Relaxed point defects in Ta3Ga2N (P4132)

Each is one defect in a periodic cell, named by the atoms that it adds and removes. Nearby atoms may have rearranged, and its site needn't be the most stable one. Unless it was free, the lattice is the bulk crystal's, which may come from another functional.

One interstitial O atom (Ga32N16OTa48), relaxed in PBEsol with the lattice free:
97
Lattice="6.9666 6.9666 6.9538 -6.9538 6.9666 -6.9666 -6.9666 6.9538 6.9666" pbc="T T T"
N -4.367 9.558 -4.337
Ta -6.12 8.35 -3.829
Ga -3.96 6.485 -3.026
Ta -4.938 10.654 -2.6
Ga -9.196 11.697 -2.227
Ta -7.287 9.526 -1.425
Ga -4.739 8.201 -1.266
Ta -2.045 7.281 -0.89
N -6.141 11.257 -0.826
Ga -2.986 3.018 -0.49
Ga -2.998 9.969 -0.483
Ta -4.346 5.541 -0.324
Ta -11.309 12.495 -0.32
Ta -4.367 12.459 -0.223
Ta -0.856 4.916 0.302
Ta -7.872 11.856 0.321
Ta -0.862 11.865 0.291
Ga -6.479 7.429 0.47
N -2.598 6.09 0.854
Ta -5.541 10.11 0.905
N -2.63 13.03 0.873
N -9.588 13.065 0.878
Ga -1.267 2.214 1.255
Ga -8.224 9.174 1.257
Ga -1.255 9.176 1.25
Ta -3.778 7.826 1.424
Ta -10.766 14.809 1.423
Ta -3.792 14.798 1.401
Ta -3.163 4.354 2.045
Ga 1.264 5.705 2.143
Ta -10.134 11.31 2.051
Ta -3.138 11.277 2.081
Ga -5.678 5.693 2.21
Ga -5.701 12.658 2.229
Ga 1.265 12.659 2.194
Ta -1.414 6.639 2.6
N -4.333 9.553 2.621
N 2.617 9.584 2.604
Ta -8.391 13.62 2.604
Ta -1.423 13.598 2.576
Ga -0.474 3.947 2.998
Ga -7.437 10.919 3.002
Ga -0.464 10.911 2.994
Ta -6.088 8.38 3.167
Ta 0.867 8.384 3.165
Ta -6.076 15.353 3.15
Ga 3.252 6.729 3.702
Ta -2.589 9.008 3.799
Ta -9.566 15.983 3.792
Ta -2.604 15.973 3.765
Ga -3.94 13.437 3.946
Ga -3.959 6.49 3.96
Ta -4.902 10.751 4.342
Ta 2.063 10.776 4.34
N -7.821 14.8 4.341
N -0.878 14.776 4.32
Ta -4.89 17.721 4.334
N -0.885 7.801 4.367
Ga -9.176 11.72 4.738
Ga -2.206 11.696 4.738
O 2.191 5.668 4.763
Ta 0.21 6.064 4.938
Ta -6.643 13.051 4.89
Ta 0.32 13.055 4.889
Ta -7.269 9.562 5.536
Ta -0.304 9.569 5.532
Ta -7.269 16.541 5.515
Ga -4.751 8.224 5.701
Ga 2.228 8.288 5.69
Ga -4.738 15.188 5.665
Ta -2.094 7.293 6.121
Ta 4.907 7.266 6.087
N -6.09 11.307 6.073
N 0.876 11.324 6.077
Ta -2.051 14.23 6.075
N -6.073 18.274 6.078
Ga -3.007 9.967 6.486
Ga -3.002 16.927 6.466
Ta -4.352 12.493 6.621
Ta -0.869 11.861 7.256
Ga -6.499 7.424 7.43
Ga 0.47 7.433 7.428
Ga -6.477 14.411 7.413
Ta -5.545 10.127 7.828
Ta 1.439 10.128 7.81
N -2.617 13.048 7.813
Ta -5.536 17.095 7.823
Ga -1.263 9.176 8.221
Ta -3.784 14.835 8.321
Ta -3.177 11.298 9.014
Ta -1.368 13.613 9.517
N 2.612 9.577 9.551
Ga -0.459 10.921 9.94
Ta -2.563 16.03 10.738
N -0.86 14.78 11.303
Ga -2.156 11.695 11.693
Ta 0.333 13.045 11.858
